Relaxed crystal structures

Ag2PtCl6 (P-31m), relaxed in r2SCAN+D4:
{"group": "P-31m", "cell": {"a": 6.258, "c": 5.83}, "sites": [["Pt", "1a", 0, 0, 0], ["Ag", "2d", "1/3", "2/3", 0.5], ["Cl", "6k", 0.3103, 0, 0.2283]]}

YSCl (Pmmn), relaxed in r2SCAN+D4:
{"group": "Pmmn", "origin": 2, "cell": {"a": 4.003, "b": 5.349, "c": 7.534}, "sites": [["Y", "2b", 0.25, 0.75, 0.1547], ["S", "2a", 0.25, 0.25, 0.0947], ["Cl", "2a", 0.25, 0.25, 0.6121]]}

Zn2SCl2 (I-4m2), relaxed in r2SCAN+D4:
{"group": "I-4m2", "cell": {"a": 3.742, "c": 15.975}, "sites": [["S", "2a", 0, 0, 0], ["Zn", "4f", 0, 0.5, 0.0845], ["Cl", "4e", 0, 0, 0.3323]]}

Cd2SCl2 (I-4m2), relaxed in r2SCAN+D4:
{"group": "I-4m2", "cell": {"a": 4.139, "c": 15.671}, "sites": [["S", "2a", 0, 0, 0], ["Cd", "4f", 0, 0.5, 0.0923], ["Cl", "4e", 0, 0, 0.3184]]}

Cd2SCl2 (P3m1), relaxed in r2SCAN+D4:
{"group": "P3m1", "cell": {"a": 3.973, "c": 9.125}, "sites": [["Cl", "1a", 0, 0, 0], ["Cd", "1c", "2/3", "1/3", 0.1653], ["S", "1b", "1/3", "2/3", 0.304], ["Cd", "1b", "1/3", "2/3", 0.5638], ["Cl", "1c", "2/3", "1/3", 0.6967]]}

Cd2SCl2 (P-3m1), relaxed in r2SCAN+D4:
{"group": "P-3m1", "cell": {"a": 3.841, "c": 9.015}, "sites": [["S", "1a", 0, 0, 0], ["Cd", "2d", "1/3", "2/3", 0.1734], ["Cl", "2d", "2/3", "1/3", 0.3334]]}

Cd3SCl4 (P-3m1), relaxed in PBE+D3:
{"group": "P-3m1", "cell": {"a": 3.847, "c": 14.825}, "sites": [["S", "1a", 0, 0, 0], ["Cd", "2d", "1/3", "2/3", 0.1053], ["Cl", "2d", "2/3", "1/3", 0.2034], ["Cl", "2d", "1/3", "2/3", 0.4025], ["Cd", "1b", 0, 0, 0.5]]}

Cd3SCl4 (P3m1), relaxed in PBE+D3:
{"group": "P3m1", "cell": {"a": 3.844, "c": 14.916}, "sites": [["S", "1a", 0, 0, 0], ["Cd", "1b", "1/3", "2/3", 0.1072], ["Cd", "1b", "1/3", "2/3", 0.8928], ["Cl", "1c", "2/3", "1/3", 0.2045], ["Cl", "1c", "2/3", "1/3", 0.7955], ["Cl", "1b", "1/3", "2/3", 0.4034], ["Cl", "1a", 0, 0, 0.5975], ["Cd", "1c", "2/3", "1/3", 0.5004]]}

Cd3SCl4 (P3m1), relaxed in r2SCAN+D4:
{"group": "P3m1", "cell": {"a": 3.837, "c": 14.98}, "sites": [["S", "1a", 0, 0, 0], ["Cd", "1b", "1/3", "2/3", 0.107], ["Cd", "1b", "1/3", "2/3", 0.8931], ["Cl", "1c", "2/3", "1/3", 0.2031], ["Cl", "1c", "2/3", "1/3", 0.7968], ["Cl", "1b", "1/3", "2/3", 0.4041], ["Cl", "1a", 0, 0, 0.5958], ["Cd", "1c", "2/3", "1/3", 0.5]]}

Cd3SCl4 (R3m), relaxed in r2SCAN+D4:
{"group": "R3m", "cell": {"a": 3.836, "c": 44.982}, "sites": [["S", "3a", 0, 0, 0], ["Cd", "3a", 0, 0, 0.7023], ["Cd", "3a", 0, 0, 0.631], ["Cd", "3a", 0, 0, 0.8334], ["Cl", "3a", 0, 0, 0.401], ["Cl", "3a", 0, 0, 0.2657], ["Cl", "3a", 0, 0, 0.1348], ["Cl", "3a", 0, 0, 0.532]]}

Zn3SCl4 (I-4m2), relaxed in r2SCAN+D4:
{"group": "I-4m2", "cell": {"a": 3.715, "c": 26.778}, "sites": [["S", "2a", 0, 0, 0], ["Zn", "4f", 0, 0.5, 0.0509], ["Zn", "2c", 0, 0.5, 0.25], ["Cl", "4e", 0, 0, 0.399], ["Cl", "4e", 0, 0, 0.2005]]}
